Relaxed structures from a DFT study of the etch step (*N)2SiF2 + HF(g) → (*N)SiF3 + *NH (HF breaking the Si-N back bond, with a neighbouring group of the surface as the proton's relay; once the site has reacted with 1 HF) on amorphous Si3N4 with 4.3 NH2 and 4.3 NH per nm²

They can include metastable forms, forms that only their symmetry keeps from distorting, and reference structures, such as a clean host or a free molecule. Many lattices were held, and may come from another functional. Learned potentials proposed many of the starting structures, and made any amorphous part.

A slab (3 F, 28 H, 45 N and 31 Si atoms), relaxed in r2SCAN+rVV10 with the first 39 atoms held:
107
Lattice="10.7284 0 0 0.5929 10.8538 0 0 0 22.5" pbc="T T F"
H 2.188 4.547 6
H 5.754 2.33 6.18
H 10.494 4.261 6.169
H 3.997 7.335 6.398
H 6.981 8.052 6.418
H 3.483 2.948 6.589
H 6.258 10.457 6.727
H 5.228 4.859 6.786
Si 1.007 4.577 6.898
H 1.956 8.568 7.009
H 10.335 1.802 7.179
N 3.734 6.919 7.282
Si 5.192 1.868 7.478
N 3.711 2.662 7.536
N 8.811 6.255 7.483
H 2.967 10.382 7.474
N 5.474 0.144 7.553
H 8.732 0.884 7.606
H 11.187 8.916 7.608
N 0.959 6.191 7.706
Si 7.428 7.49 7.714
N 8.138 0.096 7.828
Si 4.791 5.75 7.882
Si 2.231 7.385 7.867
N 10.335 8.554 8.019
N 1.193 3.546 8.275
Si 10.277 6.88 8.401
N 3.258 10.443 8.433
Si 10.619 2.415 8.501
N 6.178 6.616 8.522
Si 6.697 0.455 8.707
N 6.376 2.136 8.839
Si 2.889 3.427 8.774
Si 9.291 9.658 8.783
Si 8.696 4.95 8.914
N 7.897 8.588 8.904
N 9.094 3.269 8.985
N 3.942 4.813 9.137
N 2.371 7.853 9.543
Si 2.254 0.784 9.638
N 0.539 1.152 9.578
Si 3.5 9.256 9.625
Si 7.471 3.046 9.838
N 9.815 5.96 9.79
N 7.27 4.75 9.864
N 3.056 2.264 10.003
N 4.995 8.621 9.992
Si 6.659 8.911 10.051
Si 6.443 6.204 10.211
N 7.112 10.532 10.344
N 9.659 10.452 10.299
Si 3.939 5.093 10.825
N 3.445 10.548 10.828
Si 10.492 0.294 10.884
Si 1.983 7.079 11.122
N 7.094 7.569 11.077
N 5.028 6.285 11.243
N 2.316 5.336 11.317
N 7.705 2.558 11.474
Si 10.057 5.783 11.452
Si 8.439 10.341 11.514
Si 3.702 2.441 11.585
N 4.672 3.787 11.569
Si 4.713 7.934 11.602
N 0.993 9.79 11.7
N 0.402 7.098 11.771
N 10.54 4.147 11.876
N 4.785 1.263 12.191
N 10.193 1.396 12.153
N 3.056 8.016 12.159
Si 4.506 10.657 12.213
Si 9.339 2.87 12.303
Si 1.471 4.199 12.395
N 8.984 8.886 12.408
H 5.135 3.989 12.457
N 8.715 6.005 12.489
Si 7.947 7.515 12.542
Si 10.674 8.623 12.467
N 5.398 9.235 12.517
Si 6.462 1.811 12.559
N 2.308 2.669 12.64
N 7.397 0.417 12.886
Si 2.198 9.429 12.887
H 10.186 0.917 13.047
H 8.902 5.617 13.411
N 3.217 10.734 13.436
H 5.755 9.045 13.453
H 7.894 10.713 13.725
Si 2.232 1.48 13.889
N 6.148 2.878 13.858
H 2.07 5.871 13.919
N 0.918 8.846 13.909
N 9.01 3.133 13.968
N 1.566 4.989 14.004
N 7.085 7.607 14.048
H 6.953 3.326 14.28
H 6.592 6.761 14.315
H 5.416 2.634 14.512
H 9.537 3.838 14.471
H 8.868 2.319 14.551
H 0.328 5.381 14.617
F 0.856 1.556 14.678
H 2.074 4.427 14.683
H 0.988 8.185 14.671
H 7.675 7.878 14.827
F 3.288 1.94 15.005
F 10.156 5.665 15.049

A slab (3 F, 28 H, 45 N and 31 Si atoms), relaxed in r2SCAN+rVV10 with the first 39 atoms held:
107
Lattice="10.7284 0 0 0.5929 10.8538 0 0 0 22.5" pbc="T T F"
H 2.188 4.547 6
H 5.754 2.33 6.18
H 10.494 4.261 6.169
H 3.997 7.335 6.398
H 6.981 8.052 6.418
H 3.483 2.948 6.589
H 6.258 10.457 6.727
H 5.228 4.859 6.786
Si 1.007 4.577 6.898
H 1.956 8.568 7.009
H 10.335 1.802 7.179
N 3.734 6.919 7.282
Si 5.192 1.868 7.478
N 3.711 2.662 7.536
N 8.811 6.255 7.483
H 2.967 10.382 7.474
N 5.474 0.144 7.553
H 8.732 0.884 7.606
H 11.187 8.916 7.608
N 0.959 6.191 7.706
Si 7.428 7.49 7.714
N 8.138 0.096 7.828
Si 4.791 5.75 7.882
Si 2.231 7.385 7.867
N 10.335 8.554 8.019
N 1.193 3.546 8.275
Si 10.277 6.88 8.401
N 3.258 10.443 8.433
Si 10.619 2.415 8.501
N 6.178 6.616 8.522
Si 6.697 0.455 8.707
N 6.376 2.136 8.839
Si 2.889 3.427 8.774
Si 9.291 9.658 8.783
Si 8.696 4.95 8.914
N 7.897 8.588 8.904
N 9.094 3.269 8.985
N 3.942 4.813 9.137
N 2.371 7.853 9.543
Si 2.253 0.785 9.641
N 0.533 1.138 9.561
Si 3.506 9.263 9.632
Si 7.463 3.053 9.832
N 9.818 5.957 9.787
N 7.273 4.756 9.869
N 3.031 2.28 10.023
N 5 8.622 10.005
Si 6.664 8.91 10.06
Si 6.443 6.215 10.213
N 9.66 10.433 10.302
N 7.119 10.533 10.345
Si 3.945 5.095 10.822
N 3.445 10.551 10.825
Si 10.495 0.28 10.876
Si 1.982 7.099 11.122
N 7.118 7.563 11.079
N 5.029 6.291 11.247
N 2.316 5.341 11.302
Si 10.055 5.79 11.446
N 7.687 2.579 11.478
Si 8.44 10.334 11.52
Si 3.671 2.437 11.623
N 4.652 3.787 11.583
Si 4.701 7.944 11.618
N 0.988 9.789 11.716
N 0.397 7.101 11.769
N 10.527 4.141 11.856
N 10.174 1.398 12.116
N 4.787 1.265 12.169
N 3.046 8.02 12.172
Si 4.474 10.675 12.249
Si 9.317 2.849 12.258
Si 1.463 4.161 12.295
N 8.978 8.881 12.434
Si 6.438 1.802 12.547
H 5.105 3.997 12.471
N 8.758 6.024 12.53
Si 10.676 8.627 12.483
N 5.402 9.244 12.527
Si 7.94 7.513 12.566
N 2.298 2.691 12.697
N 7.39 0.423 12.877
Si 2.201 9.479 12.92
H 10.32 0.984 13.031
H 8.64 5.334 13.265
N 3.214 10.773 13.433
H 5.594 9.056 13.506
H 7.924 10.75 13.736
N 6.14 2.849 13.871
N 9.041 3.191 13.945
N 1.496 5.134 13.921
H 2.285 5.782 13.912
N 0.92 8.826 13.915
H 0.655 5.695 14.045
Si 2.142 1.569 14.121
N 7.064 7.538 14.06
H 6.858 3.421 14.289
H 8.534 2.455 14.429
H 9.927 3.279 14.438
H 5.385 2.606 14.501
H 6.798 6.65 14.465
F 0.7 0.92 14.555
H 1.594 4.424 14.678
H 1.001 8.243 14.734
H 7.427 8.143 14.783
F 3.522 1.642 14.984
F 1.583 2.899 15.124

A slab (3 F, 28 H, 45 N and 31 Si atoms), relaxed in r2SCAN+rVV10 with the first 39 atoms held:
107
Lattice="10.7284 0 0 0.5929 10.8538 0 0 0 22.5" pbc="T T F"
H 2.188 4.547 6
H 5.754 2.33 6.18
H 10.494 4.261 6.169
H 3.997 7.335 6.398
H 6.981 8.052 6.418
H 3.483 2.948 6.589
H 6.258 10.457 6.727
H 5.228 4.859 6.786
Si 1.007 4.577 6.898
H 1.956 8.568 7.009
H 10.335 1.802 7.179
N 3.734 6.919 7.282
Si 5.192 1.868 7.478
N 3.711 2.662 7.536
N 8.811 6.255 7.483
H 2.967 10.382 7.474
N 5.474 0.144 7.553
H 8.732 0.884 7.606
H 11.187 8.916 7.608
N 0.959 6.191 7.706
Si 7.428 7.49 7.714
N 8.138 0.096 7.828
Si 4.791 5.75 7.882
Si 2.231 7.385 7.867
N 10.335 8.554 8.019
N 1.193 3.546 8.275
Si 10.277 6.88 8.401
N 3.258 10.443 8.433
Si 10.619 2.415 8.501
N 6.178 6.616 8.522
Si 6.697 0.455 8.707
N 6.376 2.136 8.839
Si 2.889 3.427 8.774
Si 9.291 9.658 8.783
Si 8.696 4.95 8.914
N 7.897 8.588 8.904
N 9.094 3.269 8.985
N 3.942 4.813 9.137
N 2.371 7.853 9.543
Si 2.252 0.784 9.641
N 0.533 1.138 9.562
Si 3.506 9.263 9.631
Si 7.463 3.053 9.831
N 9.818 5.958 9.788
N 7.273 4.756 9.87
N 3.031 2.279 10.022
N 5 8.621 10.003
Si 6.664 8.91 10.06
Si 6.443 6.215 10.212
N 9.66 10.431 10.303
N 7.119 10.532 10.346
Si 3.946 5.096 10.822
N 3.445 10.55 10.825
Si 10.494 0.279 10.877
Si 1.982 7.099 11.123
N 7.12 7.562 11.078
N 5.03 6.291 11.25
N 2.317 5.34 11.306
Si 10.056 5.789 11.446
N 7.687 2.577 11.477
Si 8.441 10.332 11.521
Si 3.673 2.437 11.621
N 4.654 3.786 11.579
Si 4.699 7.945 11.616
N 0.988 9.789 11.719
N 0.397 7.099 11.771
N 10.526 4.138 11.851
N 10.173 1.397 12.116
N 4.787 1.264 12.166
N 3.046 8.02 12.173
Si 4.475 10.674 12.248
Si 9.316 2.847 12.255
Si 1.462 4.159 12.295
N 8.979 8.88 12.438
Si 6.437 1.8 12.545
H 5.106 3.996 12.468
N 8.761 6.024 12.533
Si 10.677 8.626 12.485
N 5.403 9.244 12.521
Si 7.941 7.512 12.565
N 2.301 2.691 12.698
N 7.388 0.42 12.876
Si 2.202 9.479 12.921
H 10.331 0.989 13.032
H 8.638 5.331 13.264
N 3.216 10.772 13.434
H 5.62 9.056 13.495
H 7.937 10.754 13.74
N 6.141 2.848 13.868
N 9.04 3.192 13.942
N 1.476 5.121 13.925
H 2.243 5.794 13.914
N 0.922 8.827 13.918
Si 2.161 1.571 14.124
H 0.618 5.652 14.061
N 7.061 7.544 14.057
H 6.853 3.429 14.281
H 8.523 2.463 14.425
H 9.927 3.269 14.437
H 6.747 6.662 14.439
H 5.38 2.614 14.494
F 0.708 0.945 14.553
H 1.603 4.409 14.677
H 1.012 8.23 14.726
H 7.447 8.116 14.795
F 3.558 1.628 14.964
F 1.639 2.898 15.15

A slab (3 F, 28 H, 45 N and 31 Si atoms), relaxed in r2SCAN+rVV10 with the first 39 atoms held:
107
Lattice="10.7284 0 0 0.5929 10.8538 0 0 0 22.5" pbc="T T F"
H 2.188 4.547 6
H 5.754 2.33 6.18
H 10.494 4.261 6.169
H 3.997 7.335 6.398
H 6.981 8.052 6.418
H 3.483 2.948 6.589
H 6.258 10.457 6.727
H 5.228 4.859 6.786
Si 1.007 4.577 6.898
H 1.956 8.568 7.009
H 10.335 1.802 7.179
N 3.734 6.919 7.282
Si 5.192 1.868 7.478
N 3.711 2.662 7.536
N 8.811 6.255 7.483
H 2.967 10.382 7.474
N 5.474 0.144 7.553
H 8.732 0.884 7.606
H 11.187 8.916 7.608
N 0.959 6.191 7.706
Si 7.428 7.49 7.714
N 8.138 0.096 7.828
Si 4.791 5.75 7.882
Si 2.231 7.385 7.867
N 10.335 8.554 8.019
N 1.193 3.546 8.275
Si 10.277 6.88 8.401
N 3.258 10.443 8.433
Si 10.619 2.415 8.501
N 6.178 6.616 8.522
Si 6.697 0.455 8.707
N 6.376 2.136 8.839
Si 2.889 3.427 8.774
Si 9.291 9.658 8.783
Si 8.696 4.95 8.914
N 7.897 8.588 8.904
N 9.094 3.269 8.985
N 3.942 4.813 9.137
N 2.371 7.853 9.543
N 0.539 1.121 9.549
Si 2.261 0.795 9.64
Si 3.49 9.265 9.629
Si 7.461 3.048 9.83
N 9.803 5.974 9.791
N 7.278 4.752 9.876
N 3.072 2.258 10.002
N 4.985 8.621 9.98
Si 6.651 8.915 10.049
Si 6.441 6.204 10.209
N 9.645 10.447 10.32
N 7.101 10.537 10.341
Si 3.935 5.083 10.821
Si 10.487 0.286 10.879
N 3.406 10.543 10.858
Si 1.962 7.081 11.086
N 7.097 7.569 11.074
N 5.031 6.276 11.243
N 2.291 5.366 11.257
N 7.677 2.548 11.473
Si 10.02 5.807 11.453
Si 8.411 10.349 11.527
N 4.657 3.773 11.572
Si 4.705 7.927 11.583
Si 3.577 2.475 11.678
N 0.989 9.781 11.718
N 11.108 7.113 11.767
N 10.471 4.175 11.856
N 10.191 1.423 12.117
N 3.047 7.966 12.142
N 4.716 1.28 12.238
Si 9.293 2.849 12.243
Si 1.433 4.153 12.214
Si 4.475 10.664 12.236
N 8.953 8.897 12.443
H 5.078 4.015 12.467
N 8.736 6.06 12.548
Si 10.642 8.638 12.473
N 5.406 9.237 12.476
H 0.355 1.561 12.611
Si 6.387 1.809 12.551
N 2.214 2.768 12.608
Si 7.908 7.535 12.564
N 7.332 0.421 12.879
Si 2.198 9.337 12.87
H 8.611 5.362 13.274
H 5.7 9.046 13.431
N 3.258 10.518 13.527
H 1.14 6.127 13.68
H 7.917 10.767 13.751
N 6.138 2.868 13.877
N 9.001 3.199 13.938
N 1.466 5.171 13.868
N 0.908 8.796 13.914
N 7.009 7.597 14.052
H 2.435 5.212 14.179
H 6.876 3.424 14.28
H 6.532 6.747 14.327
H 8.546 2.415 14.4
H 9.903 3.28 14.4
H 5.377 2.662 14.509
H 0.913 4.759 14.616
H 0.98 8.181 14.712
H 7.527 7.953 14.845
Si 2.369 0.532 14.917
F 1.005 1.331 15.004
F 3.532 1.556 15.249
F 2.903 10.428 16.181

A slab (3 F, 28 H, 45 N and 31 Si atoms), relaxed in r2SCAN+rVV10 with the first 39 atoms held:
107
Lattice="10.7284 0 0 0.5929 10.8538 0 0 0 22.5" pbc="T T F"
H 2.188 4.547 6
H 5.754 2.33 6.18
H 10.494 4.261 6.169
H 3.997 7.335 6.398
H 6.981 8.052 6.418
H 3.483 2.948 6.589
H 6.258 10.457 6.727
H 5.228 4.859 6.786
Si 1.007 4.577 6.898
H 1.956 8.568 7.009
H 10.335 1.802 7.179
N 3.734 6.919 7.282
Si 5.192 1.868 7.478
N 3.711 2.662 7.536
N 8.811 6.255 7.483
H 2.967 10.382 7.474
N 5.474 0.144 7.553
H 8.732 0.884 7.606
H 11.187 8.916 7.608
N 0.959 6.191 7.706
Si 7.428 7.49 7.714
N 8.138 0.096 7.828
Si 4.791 5.75 7.882
Si 2.231 7.385 7.867
N 10.335 8.554 8.019
N 1.193 3.546 8.275
Si 10.277 6.88 8.401
N 3.258 10.443 8.433
Si 10.619 2.415 8.501
N 6.178 6.616 8.522
Si 6.697 0.455 8.707
N 6.376 2.136 8.839
Si 2.889 3.427 8.774
Si 9.291 9.658 8.783
Si 8.696 4.95 8.914
N 7.897 8.588 8.904
N 9.094 3.269 8.985
N 3.942 4.813 9.137
N 2.371 7.853 9.543
Si 2.261 0.794 9.641
N 0.539 1.122 9.552
Si 3.491 9.264 9.629
Si 7.461 3.047 9.829
N 9.801 5.975 9.788
N 7.279 4.752 9.88
N 3.071 2.259 10.003
N 4.987 8.621 9.984
Si 6.653 8.913 10.052
Si 6.441 6.205 10.209
N 9.647 10.447 10.319
N 7.103 10.537 10.342
Si 3.937 5.081 10.821
Si 10.489 0.285 10.88
N 3.407 10.541 10.859
Si 1.961 7.08 11.086
N 7.101 7.566 11.077
N 5.031 6.276 11.243
N 2.292 5.366 11.256
Si 10.025 5.809 11.449
N 7.68 2.544 11.47
Si 8.414 10.348 11.528
N 4.665 3.771 11.567
Si 4.706 7.925 11.586
Si 3.582 2.477 11.677
N 0.992 9.781 11.718
N 10.47 4.169 11.834
N 11.108 7.115 11.755
N 10.188 1.416 12.125
N 3.048 7.959 12.15
N 4.718 1.28 12.237
Si 9.296 2.848 12.236
Si 1.429 4.156 12.205
Si 4.477 10.663 12.235
N 8.958 8.897 12.441
Si 6.39 1.808 12.549
H 5.079 4.017 12.464
Si 10.648 8.633 12.471
N 5.407 9.235 12.478
H 0.343 1.542 12.635
N 2.223 2.781 12.612
N 8.759 6.068 12.566
Si 7.915 7.536 12.568
N 7.331 0.418 12.878
Si 2.197 9.335 12.872
H 8.562 5.328 13.232
H 5.684 9.041 13.437
N 3.26 10.516 13.526
H 7.93 10.776 13.756
N 6.146 2.868 13.873
N 9.003 3.225 13.924
N 1.418 5.121 13.911
H 2.113 5.869 13.866
N 0.908 8.794 13.916
H 0.522 5.552 14.139
N 7.021 7.597 14.058
H 6.887 3.423 14.271
H 8.579 2.441 14.415
H 9.894 3.379 14.386
H 6.624 6.725 14.386
H 5.385 2.667 14.507
H 1.687 4.453 14.631
H 0.993 8.135 14.677
H 7.509 8.044 14.824
Si 2.396 0.519 14.927
F 1.062 1.367 15.028
F 3.589 1.508 15.261
F 2.903 10.407 16.183

A slab (3 F, 28 H, 45 N and 31 Si atoms), relaxed in r2SCAN+rVV10 with the first 39 atoms held:
107
Lattice="10.7284 0 0 0.5929 10.8538 0 0 0 22.5" pbc="T T F"
H 2.188 4.547 6
H 5.754 2.33 6.18
H 10.494 4.261 6.169
H 3.997 7.335 6.398
H 6.981 8.052 6.418
H 3.483 2.948 6.589
H 6.258 10.457 6.727
H 5.228 4.859 6.786
Si 1.007 4.577 6.898
H 1.956 8.568 7.009
H 10.335 1.802 7.179
N 3.734 6.919 7.282
Si 5.192 1.868 7.478
N 3.711 2.662 7.536
N 8.811 6.255 7.483
H 2.967 10.382 7.474
N 5.474 0.144 7.553
H 8.732 0.884 7.606
H 11.187 8.916 7.608
N 0.959 6.191 7.706
Si 7.428 7.49 7.714
N 8.138 0.096 7.828
Si 4.791 5.75 7.882
Si 2.231 7.385 7.867
N 10.335 8.554 8.019
N 1.193 3.546 8.275
Si 10.277 6.88 8.401
N 3.258 10.443 8.433
Si 10.619 2.415 8.501
N 6.178 6.616 8.522
Si 6.697 0.455 8.707
N 6.376 2.136 8.839
Si 2.889 3.427 8.774
Si 9.291 9.658 8.783
Si 8.696 4.95 8.914
N 7.897 8.588 8.904
N 9.094 3.269 8.985
N 3.942 4.813 9.137
N 2.371 7.853 9.543
Si 2.248 0.785 9.648
N 0.532 1.132 9.573
Si 3.494 9.258 9.631
Si 7.468 3.046 9.834
N 9.797 5.976 9.78
N 7.278 4.748 9.874
N 3.046 2.266 10.017
N 4.994 8.623 9.976
Si 6.659 8.916 10.054
Si 6.451 6.202 10.205
N 9.666 10.43 10.316
N 7.117 10.538 10.347
Si 3.946 5.078 10.825
Si 10.497 0.278 10.902
N 3.419 10.547 10.863
Si 1.98 7.052 11.091
N 7.106 7.565 11.073
N 5.044 6.269 11.241
N 2.315 5.339 11.288
Si 10.038 5.789 11.433
N 7.701 2.544 11.472
N 4.721 3.762 11.526
Si 8.438 10.334 11.528
Si 3.682 2.452 11.612
Si 4.722 7.917 11.577
N 0.389 7.105 11.724
N 10.497 4.148 11.781
N 0.997 9.786 11.752
N 3.067 7.958 12.123
N 4.744 1.262 12.249
N 10.16 1.383 12.156
Si 4.492 10.641 12.241
Si 9.335 2.864 12.254
H 5.149 3.991 12.423
Si 1.405 4.261 12.373
N 8.977 8.879 12.44
N 8.759 6.046 12.535
Si 10.664 8.603 12.471
N 5.43 9.224 12.466
Si 6.442 1.794 12.556
N 2.306 2.806 12.594
Si 7.93 7.519 12.557
N 7.353 0.394 12.887
Si 2.211 9.291 12.874
H 10.623 1.136 13.022
H 8.623 5.347 13.258
H 5.763 9.03 13.409
N 3.282 10.468 13.536
H 2.399 2.626 13.587
H 7.947 10.743 13.761
N 6.186 2.874 13.863
N 9.075 3.257 13.93
N 0.933 8.732 13.92
N 1.242 4.85 14
N 7.026 7.592 14.042
H 0.647 5.663 14.109
H 6.963 3.403 14.236
H 9.934 3.623 14.341
H 6.483 6.769 14.282
H 8.75 2.49 14.509
H 2.096 5.009 14.521
H 5.491 2.63 14.555
H 1.056 7.981 14.587
H 7.576 7.861 14.848
Si 2.419 0.328 15.007
F 1.036 1.096 15.107
F 3.52 1.437 15.298
F 3.045 10.194 16.235

A slab (3 F, 28 H, 45 N and 31 Si atoms), relaxed in r2SCAN+rVV10 with the first 39 atoms held:
107
Lattice="10.7284 0 0 0.5929 10.8538 0 0 0 22.5" pbc="T T F"
H 2.188 4.547 6
H 5.754 2.33 6.18
H 10.494 4.261 6.169
H 3.997 7.335 6.398
H 6.981 8.052 6.418
H 3.483 2.948 6.589
H 6.258 10.457 6.727
H 5.228 4.859 6.786
Si 1.007 4.577 6.898
H 1.956 8.568 7.009
H 10.335 1.802 7.179
N 3.734 6.919 7.282
Si 5.192 1.868 7.478
N 3.711 2.662 7.536
N 8.811 6.255 7.483
H 2.967 10.382 7.474
N 5.474 0.144 7.553
H 8.732 0.884 7.606
H 11.187 8.916 7.608
N 0.959 6.191 7.706
Si 7.428 7.49 7.714
N 8.138 0.096 7.828
Si 4.791 5.75 7.882
Si 2.231 7.385 7.867
N 10.335 8.554 8.019
N 1.193 3.546 8.275
Si 10.277 6.88 8.401
N 3.258 10.443 8.433
Si 10.619 2.415 8.501
N 6.178 6.616 8.522
Si 6.697 0.455 8.707
N 6.376 2.136 8.839
Si 2.889 3.427 8.774
Si 9.291 9.658 8.783
Si 8.696 4.95 8.914
N 7.897 8.588 8.904
N 9.094 3.269 8.985
N 3.942 4.813 9.137
N 2.371 7.853 9.543
Si 2.255 0.783 9.641
N 0.538 1.155 9.584
Si 3.503 9.252 9.624
Si 7.467 3.051 9.837
N 9.81 5.969 9.786
N 7.271 4.753 9.863
N 3.062 2.26 9.999
N 4.998 8.618 9.994
Si 6.661 8.907 10.054
Si 6.443 6.206 10.211
N 9.66 10.444 10.297
N 7.112 10.53 10.347
Si 3.946 5.081 10.831
N 3.443 10.542 10.833
Si 10.481 0.304 10.883
Si 2.008 7.05 11.127
N 7.099 7.564 11.085
N 5.03 6.281 11.244
N 2.332 5.316 11.344
Si 10.073 5.76 11.437
N 7.705 2.583 11.48
N 4.709 3.776 11.549
Si 8.436 10.314 11.512
Si 3.72 2.44 11.578
Si 4.72 7.929 11.606
N 0.989 9.801 11.702
N 10.545 4.119 11.796
N 0.421 7.079 11.76
N 4.804 1.26 12.178
N 10.18 1.391 12.163
N 3.057 8.021 12.152
Si 4.522 10.659 12.21
Si 9.343 2.875 12.263
H 5.145 3.982 12.448
Si 1.451 4.171 12.427
Si 10.687 8.601 12.409
N 9.009 8.856 12.382
N 8.759 6.006 12.505
N 5.399 9.23 12.515
Si 6.478 1.787 12.552
N 2.346 2.669 12.64
Si 7.962 7.501 12.552
Si 2.226 9.446 12.846
N 7.344 0.351 12.867
H 10.131 0.92 13.063
H 8.68 5.353 13.279
H 5.771 9.06 13.445
N 3.227 10.738 13.432
H 7.766 0.107 13.756
Si 2.267 1.495 13.902
N 6.201 2.843 13.868
N 9.075 3.25 13.939
N 0.925 8.839 13.905
N 1.289 4.732 14.051
N 7.12 7.609 14.056
H 0.77 5.589 14.197
H 6.96 3.389 14.251
H 9.957 3.56 14.351
H 8.741 2.481 14.514
H 5.489 2.6 14.543
H 6.741 6.767 14.468
H 2.111 4.724 14.643
H 1.097 8.08 14.556
H 10.744 9.913 14.594
F 0.9 1.557 14.695
H 7.56 8.178 14.767
F 10.052 10.57 14.897
F 3.358 1.914 14.997

A slab (3 F, 28 H, 45 N and 31 Si atoms), relaxed in r2SCAN+rVV10 with the first 39 atoms held:
107
Lattice="10.7284 0 0 0.5929 10.8538 0 0 0 22.5" pbc="T T F"
H 2.188 4.547 6
H 5.754 2.33 6.18
H 10.494 4.261 6.169
H 3.997 7.335 6.398
H 6.981 8.052 6.418
H 3.483 2.948 6.589
H 6.258 10.457 6.727
H 5.228 4.859 6.786
Si 1.007 4.577 6.898
H 1.956 8.568 7.009
H 10.335 1.802 7.179
N 3.734 6.919 7.282
Si 5.192 1.868 7.478
N 3.711 2.662 7.536
N 8.811 6.255 7.483
H 2.967 10.382 7.474
N 5.474 0.144 7.553
H 8.732 0.884 7.606
H 11.187 8.916 7.608
N 0.959 6.191 7.706
Si 7.428 7.49 7.714
N 8.138 0.096 7.828
Si 4.791 5.75 7.882
Si 2.231 7.385 7.867
N 10.335 8.554 8.019
N 1.193 3.546 8.275
Si 10.277 6.88 8.401
N 3.258 10.443 8.433
Si 10.619 2.415 8.501
N 6.178 6.616 8.522
Si 6.697 0.455 8.707
N 6.376 2.136 8.839
Si 2.889 3.427 8.774
Si 9.291 9.658 8.783
Si 8.696 4.95 8.914
N 7.897 8.588 8.904
N 9.094 3.269 8.985
N 3.942 4.813 9.137
N 2.371 7.853 9.543
Si 2.262 0.788 9.636
N 0.543 1.15 9.574
Si 3.499 9.255 9.628
Si 7.467 3.053 9.832
N 9.809 5.967 9.787
N 7.272 4.753 9.868
N 3.067 2.268 10.007
N 4.998 8.63 9.989
Si 6.66 8.91 10.054
Si 6.437 6.208 10.209
N 9.663 10.443 10.3
N 7.117 10.533 10.347
Si 3.928 5.093 10.824
N 3.448 10.555 10.827
Si 10.501 0.285 10.876
Si 1.992 7.069 11.134
N 7.094 7.566 11.083
N 5.017 6.29 11.22
N 2.316 5.327 11.34
Si 10.068 5.776 11.444
N 7.696 2.577 11.484
Si 8.445 10.324 11.513
Si 3.698 2.454 11.596
N 4.69 3.795 11.586
Si 4.714 7.935 11.601
N 0.991 9.791 11.707
N 10.532 4.129 11.811
N 0.402 7.098 11.762
N 10.196 1.389 12.14
N 3.06 8.03 12.148
N 4.79 1.273 12.195
Si 4.505 10.66 12.212
Si 9.356 2.866 12.266
Si 1.444 4.19 12.437
N 8.984 8.873 12.42
Si 6.463 1.796 12.53
H 4.953 4.144 12.505
N 8.763 6.028 12.519
Si 10.679 8.616 12.467
N 5.404 9.243 12.51
Si 7.934 7.507 12.561
N 2.325 2.674 12.655
N 7.407 0.415 12.881
Si 2.207 9.43 12.884
H 10.177 0.908 13.032
H 8.625 5.367 13.274
H 5.747 9.041 13.449
N 3.222 10.738 13.434
H 7.878 10.698 13.707
Si 2.24 1.486 13.906
N 0.929 8.837 13.91
N 6.237 2.769 13.988
N 9.093 3.173 13.962
N 7.024 7.574 14.029
H 5.692 4.13 14.124
N 1.308 4.771 14.057
F 5.31 5.073 14.232
H 0.859 5.674 14.162
H 6.444 6.759 14.231
H 9.912 3.645 14.348
H 7.143 3.005 14.401
H 8.983 2.321 14.506
H 2.165 4.769 14.6
H 1.055 8.16 14.65
F 0.856 1.521 14.682
H 5.651 2.281 14.663
H 7.562 7.811 14.853
F 3.31 1.909 15.02

A slab (3 F, 28 H, 45 N and 31 Si atoms), relaxed in r2SCAN+rVV10 with the first 39 atoms held:
107
Lattice="10.7284 0 0 0.5929 10.8538 0 0 0 22.5" pbc="T T F"
H 2.188 4.547 6
H 5.754 2.33 6.18
H 10.494 4.261 6.169
H 3.997 7.335 6.398
H 6.981 8.052 6.418
H 3.483 2.948 6.589
H 6.258 10.457 6.727
H 5.228 4.859 6.786
Si 1.007 4.577 6.898
H 1.956 8.568 7.009
H 10.335 1.802 7.179
N 3.734 6.919 7.282
Si 5.192 1.868 7.478
N 3.711 2.662 7.536
N 8.811 6.255 7.483
H 2.967 10.382 7.474
N 5.474 0.144 7.553
H 8.732 0.884 7.606
H 11.187 8.916 7.608
N 0.959 6.191 7.706
Si 7.428 7.49 7.714
N 8.138 0.096 7.828
Si 4.791 5.75 7.882
Si 2.231 7.385 7.867
N 10.335 8.554 8.019
N 1.193 3.546 8.275
Si 10.277 6.88 8.401
N 3.258 10.443 8.433
Si 10.619 2.415 8.501
N 6.178 6.616 8.522
Si 6.697 0.455 8.707
N 6.376 2.136 8.839
Si 2.889 3.427 8.774
Si 9.291 9.658 8.783
Si 8.696 4.95 8.914
N 7.897 8.588 8.904
N 9.094 3.269 8.985
N 3.942 4.813 9.137
N 2.371 7.853 9.543
Si 2.254 0.784 9.638
N 0.538 1.151 9.579
Si 3.5 9.256 9.625
Si 7.471 3.046 9.838
N 9.814 5.96 9.79
N 7.27 4.75 9.864
N 3.057 2.263 10.002
N 4.995 8.622 9.991
Si 6.659 8.911 10.05
Si 6.443 6.204 10.211
N 7.111 10.532 10.345
N 9.659 10.451 10.299
Si 3.939 5.092 10.825
N 3.443 10.548 10.829
Si 10.491 0.294 10.886
Si 1.983 7.079 11.122
N 7.093 7.569 11.077
N 5.028 6.284 11.243
N 2.316 5.336 11.317
N 7.705 2.559 11.474
Si 10.057 5.784 11.452
Si 8.438 10.34 11.514
Si 3.702 2.439 11.585
N 4.672 3.787 11.57
Si 4.713 7.933 11.601
N 0.991 9.791 11.705
N 0.401 7.098 11.77
N 10.54 4.147 11.876
N 4.784 1.262 12.192
N 10.191 1.396 12.154
N 3.055 8.015 12.158
Si 4.505 10.657 12.212
Si 9.339 2.87 12.304
Si 1.472 4.198 12.394
N 8.983 8.885 12.411
H 5.133 3.989 12.459
N 8.714 6.004 12.489
Si 7.945 7.514 12.542
Si 10.673 8.622 12.469
N 5.396 9.234 12.517
Si 6.463 1.81 12.559
N 2.306 2.666 12.636
N 7.397 0.416 12.885
Si 2.198 9.428 12.889
H 10.189 0.918 13.049
H 8.907 5.623 13.413
N 3.216 10.732 13.437
H 5.756 9.044 13.451
H 7.901 10.716 13.727
Si 2.234 1.479 13.888
N 6.15 2.877 13.858
H 2.11 5.85 13.924
N 0.919 8.841 13.911
N 9.013 3.134 13.97
N 1.574 4.986 14.003
N 7.079 7.606 14.045
H 6.958 3.322 14.28
H 6.584 6.762 14.315
H 5.42 2.633 14.514
H 9.536 3.847 14.466
H 8.889 2.32 14.557
H 0.34 5.395 14.608
F 0.859 1.559 14.68
H 2.056 4.409 14.689
H 0.991 8.17 14.664
H 7.663 7.887 14.825
F 3.292 1.94 15.002
F 10.166 5.679 15.039
